Relaxed crystal structures

CsCuSnSe3 (Cmcm), relaxed in r2SCAN+rVV10:
{"group": "Cmcm", "cell": {"a": 3.901, "b": 15.687, "c": 10.785}, "sites": [["Sn", "4a", 0, 0, 0], ["Cs", "4c", 0, 0.7389, 0.25], ["Cu", "4c", 0, 0.4509, 0.25], ["Se", "4c", 0, 0.0462, 0.25], ["Se", "8f", 0, 0.3818, 0.0489]]}

Cs2CuTaSe4 (Fddd), relaxed in r2SCAN+rVV10:
{"group": "Fddd", "origin": 2, "cell": {"a": 5.772, "b": 14.463, "c": 25.269}, "sites": [["Cu", "8a", 0.125, 0.125, 0.125], ["Ta", "8b", 0.625, 0.125, 0.125], ["Cs", "16g", 0.125, 0.125, 0.446], ["Se", "32h", 0.3799, 0.2203, 0.0705]]}

Cs2CuSbSe4 (Fddd), relaxed in r2SCAN+rVV10:
{"group": "Fddd", "origin": 2, "cell": {"a": 6.181, "b": 14.095, "c": 24.418}, "sites": [["Cu", "8a", 0.125, 0.125, 0.125], ["Sb", "8b", 0.625, 0.125, 0.125], ["Cs", "16g", 0.125, 0.125, 0.4413], ["Se", "32h", 0.3767, 0.2209, 0.0663]]}

Cs3Pt2Cu (R-3c), relaxed in PBEsol:
{"group": "R-3c", "cell": {"a": 9.834, "c": 14.646}, "sites": [["Cu", "6b", 0, 0, 0], ["Pt", "12c", 0, 0, 0.1629], ["Cs", "18e", 0.3269, 0, 0.25]]}

Cs2CuTaSe4 (P1), relaxed in r2SCAN+rVV10:
{"group": "P1", "cell": {"a": 13.436, "b": 13.24, "c": 9.586, "alpha": 66.26, "beta": 49.06, "gamma": 90.83}, "sites": [["Ta", "1a", 0.256, 0.164, 0], ["Ta", "1a", 0.8268, 0.2448, 0.0252], ["Ta", "1a", 0.7699, 0.8405, -0.0475], ["Ta", "1a", 0.176, 0.7452, -0.0214], ["Cu", "1a", 0.2117, 0.956, -0.0107], ["Cu", "1a", 0.0477, 0.2086, 0], ["Cu", "1a", 0.8029, 0.0404, -0.0097], ["Cu", "1a", 0.9608, 0.7854, -0.0079], ["Se", "1a", 0.0255, 0.0146, 0.2219], ["Se", "1a", 0.7608, 0.835, 0.2173], ["Se", "1a", 0.0257, 0.2065, 0.7676], ["Se", "1a", 0.1924, 0.9367, 0.7654], ["Se", "1a", 0.2847, 0.1749, 0.2136], ["Se", "1a", 0.5521, 0.7012, 0.124], ["Se", "1a", 0.8184, 0.4267, 0.8451], ["Se", "1a", 0.356, 0.6926, 0.743], ["Se", "1a", 0.2006, 0.7627, 0.1965], ["Se", "1a", 0.6077, 0.082, 0.2476], ["Se", "1a", 0.2819, 0.3577, 0.7776], ["Se", "1a", 0.9639, 0.7858, 0.7347], ["Se", "1a", 0.8525, 0.2573, 0.2449], ["Se", "1a", 0.9404, 0.5918, 0.2194], ["Se", "1a", 0.4438, 0.1155, 0.7557], ["Se", "1a", 0.8069, 0.0405, 0.7327], ["Cs", "1a", 0.3759, 0.9116, 0.2852], ["Cs", "1a", 0.1065, 0.3775, 0.265], ["Cs", "1a", 0.6693, 0.4826, 0.2855], ["Cs", "1a", 0.1408, 0.5674, 0.6901], ["Cs", "1a", 0.6719, 0.2684, 0.7485], ["Cs", "1a", 0.608, 0.9157, 0.6488], ["Cs", "1a", 0.3957, 0.2552, 0.4056], ["Cs", "1a", 0.8121, 0.6981, 0.5809]]}

Cs3CuWS5 (Pnma), relaxed in r2SCAN+rVV10:
{"group": "Pnma", "cell": {"a": 9.716, "b": 10.541, "c": 13.052}, "sites": [["Cs", "8d", -0.0061, 0.9694, 0.7043], ["Cs", "4c", 0.6279, 0.25, 0.5336], ["W", "4c", 0.2142, 0.25, 0.5515], ["Cu", "4c", 0.2895, 0.25, 0.3593], ["S", "8d", 0.2914, 0.0802, 0.4667], ["S", "4c", 0.9911, 0.25, 0.5439], ["S", "4c", 0.2914, 0.25, 0.7102], ["S", "4c", 0.2489, 0.25, 0.1988]]}

Cs3CuWS5 (P21/m), relaxed in r2SCAN+rVV10:
{"group": "P2_1/m", "cell": {"a": 10.026, "b": 7.057, "c": 10.177, "beta": 109.02}, "sites": [["W", "2e", 0.71, 0.25, 0.8717], ["Cs", "2e", 0.321, 0.25, 0.8994], ["Cs", "2e", 0.0926, 0.25, 0.2136], ["Cs", "2e", 0.6946, 0.25, 0.4657], ["Cu", "2c", 0, 0, 0.5], ["S", "2e", 0.9213, 0.25, 0.8517], ["S", "2e", 0.723, 0.25, 0.0918], ["S", "4f", 0.5949, 0.9988, 0.7685], ["S", "2e", 0.1256, 0.25, 0.5561]]}

Cs3CuWSeS4 (P21/m), relaxed in r2SCAN+rVV10:
{"group": "P2_1/m", "cell": {"a": 9.921, "b": 7.061, "c": 10.362, "beta": 107.49}, "sites": [["W", "2e", 0.7115, 0.25, 0.8696], ["Cs", "2e", 0.3255, 0.25, 0.9098], ["Cs", "2e", 0.0842, 0.25, 0.208], ["Cs", "2e", 0.6852, 0.25, 0.4674], ["Cu", "2c", 0, 0, 0.5], ["S", "2e", 0.9264, 0.25, 0.852], ["S", "2e", 0.7168, 0.25, 0.0836], ["S", "4f", 0.5984, 0.999, 0.7688], ["Se", "2e", 0.1476, 0.25, 0.5602]]}

Cs3CuWSeS4 (P21/m), relaxed in PBEsol:
{"group": "P2_1/m", "cell": {"a": 10.089, "b": 6.983, "c": 10.433, "beta": 109.1}, "sites": [["W", "2e", 0.7123, 0.25, 0.8697], ["Cs", "2e", 0.3317, 0.25, 0.9113], ["Cs", "2e", 0.0865, 0.25, 0.2095], ["Cs", "2e", 0.6892, 0.25, 0.4693], ["Cu", "2c", 0, 0, 0.5], ["S", "2e", 0.924, 0.25, 0.8545], ["S", "2e", 0.7222, 0.25, 0.0835], ["S", "4f", 0.5995, 0.9951, 0.7686], ["Se", "2e", 0.1477, 0.25, 0.5611]]}

Cs2RbCuWSeS4 (P21/m), relaxed in PBEsol:
{"group": "P2_1/m", "cell": {"a": 9.942, "b": 6.908, "c": 10.245, "beta": 108.93}, "sites": [["W", "2e", 0.7235, 0.25, 0.876], ["Cs", "2e", 0.3302, 0.25, 0.9013], ["Rb", "2e", 0.0887, 0.25, 0.2023], ["Cs", "2e", 0.6857, 0.25, 0.4696], ["Cu", "2c", 0, 0, 0.5], ["S", "2e", 0.9361, 0.25, 0.8546], ["S", "2e", 0.736, 0.25, 0.0944], ["S", "4f", 0.6068, 0.9934, 0.7745], ["Se", "2e", 0.1533, 0.25, 0.5426]]}

Cs2RbCuWSeS4 (P21/m), relaxed in r2SCAN+rVV10:
{"group": "P2_1/m", "cell": {"a": 9.829, "b": 6.97, "c": 10.17, "beta": 107.64}, "sites": [["W", "2e", 0.7249, 0.25, 0.876], ["Cs", "2e", 0.3294, 0.25, 0.9007], ["Rb", "2e", 0.0868, 0.25, 0.2015], ["Cs", "2e", 0.6819, 0.25, 0.4664], ["Cu", "2c", 0, 0, 0.5], ["S", "2e", 0.9399, 0.25, 0.8532], ["S", "2e", 0.7328, 0.25, 0.0947], ["S", "4f", 0.6084, 0.9967, 0.7741], ["Se", "2e", 0.1537, 0.25, 0.5423]]}

Cs3CuMoSeS4 (P21/m), relaxed in r2SCAN+rVV10:
{"group": "P2_1/m", "cell": {"a": 9.905, "b": 7.042, "c": 10.318, "beta": 107.16}, "sites": [["Mo", "2e", 0.7123, 0.25, 0.8693], ["Cs", "2e", 0.3273, 0.25, 0.9108], ["Cs", "2e", 0.0833, 0.25, 0.2072], ["Cs", "2e", 0.6838, 0.25, 0.4665], ["Cu", "2c", 0, 0, 0.5], ["S", "2e", 0.9269, 0.25, 0.8513], ["S", "2e", 0.7171, 0.25, 0.0837], ["S", "4f", 0.5996, 0.999, 0.7686], ["Se", "2e", 0.1479, 0.25, 0.5611]]}

Cs2MoS4 (Pnma), relaxed in r2SCAN+rVV10:
{"group": "Pnma", "cell": {"a": 10.014, "b": 7.203, "c": 12.696}, "sites": [["Mo", "4c", 0.2489, 0.25, 0.4209], ["Cs", "4c", 0.6586, 0.25, 0.3971], ["Cs", "4c", 0.9627, 0.25, 0.6681], ["S", "4c", 0.0326, 0.25, 0.3926], ["S", "4c", 0.2913, 0.25, 0.5898], ["S", "8d", 0.3382, 0.0036, 0.3499]]}

Cs2RbCuWTeS4 (P21/m), relaxed in PBEsol:
{"group": "P2_1/m", "cell": {"a": 9.741, "b": 6.992, "c": 10.64, "beta": 107.84}, "sites": [["W", "2e", 0.7254, 0.25, 0.8744], ["Cs", "2e", 0.3348, 0.25, 0.9163], ["Rb", "2e", 0.0818, 0.25, 0.1977], ["Cs", "2e", 0.6638, 0.25, 0.4789], ["Cu", "2c", 0, 0, 0.5], ["S", "2e", 0.9451, 0.25, 0.8595], ["S", "2e", 0.728, 0.25, 0.0819], ["S", "4f", 0.6094, 0.9965, 0.7757], ["Te", "2e", 0.1815, 0.25, 0.5486]]}

Cs2RbCuWTeS4 (P21/m), relaxed in r2SCAN+rVV10:
{"group": "P2_1/m", "cell": {"a": 9.657, "b": 7.052, "c": 10.496, "beta": 105.72}, "sites": [["W", "2e", 0.7278, 0.25, 0.876], ["Cs", "2e", 0.3349, 0.25, 0.9146], ["Rb", "2e", 0.078, 0.25, 0.1959], ["Cs", "2e", 0.6562, 0.25, 0.4716], ["Cu", "2c", 0, 0, 0.5], ["S", "2e", 0.9486, 0.25, 0.8575], ["S", "2e", 0.7253, 0.25, 0.0852], ["S", "4f", 0.6135, 0.9994, 0.7776], ["Te", "2e", 0.1814, 0.25, 0.5469]]}

Cs2CuTaSe4 (P2/c), relaxed in r2SCAN+rVV10:
{"group": "P2/n", "cell": {"a": 7.79, "b": 12.6, "c": 5.764, "beta": 111.59}, "sites": [["Ta", "2f", 0.75, 0.7486, 0.25], ["Cu", "2e", 0.75, 0.7508, 0.75], ["Cs", "2f", 0.75, 0.1079, 0.25], ["Cs", "2e", 0.75, 0.3947, 0.75], ["Se", "4g", 0.9413, 0.8585, 0.1023], ["Se", "4g", 0.9418, 0.6412, 0.5931]]}

Cs2CuTaSe4 (Pmmn), relaxed in r2SCAN+rVV10:
{"group": "Pmmn", "origin": 2, "cell": {"a": 7.472, "b": 12.254, "c": 5.709}, "sites": [["Ta", "2a", 0.25, 0.25, 0.5001], ["Cu", "2a", 0.25, 0.25, 0.0003], ["Cs", "4e", 0.25, 0.5832, 0.2432], ["Se", "4f", 0.5116, 0.25, 0.2569], ["Se", "4e", 0.25, 0.4098, 0.7472]]}

Cs2CuTaSe4 (P2/c), relaxed in r2SCAN+rVV10:
{"group": "P2/n", "cell": {"a": 7.499, "b": 5.701, "c": 12.083, "beta": 95.67}, "sites": [["Ta", "2e", 0.25, 0.5016, 0.25], ["Cu", "2e", 0.25, 0.0016, 0.25], ["Cs", "4g", 0.7162, 0.7571, 0.0804], ["Se", "4g", 0.5072, 0.258, 0.2326], ["Se", "4g", 0.201, 0.7478, 0.0876]]}
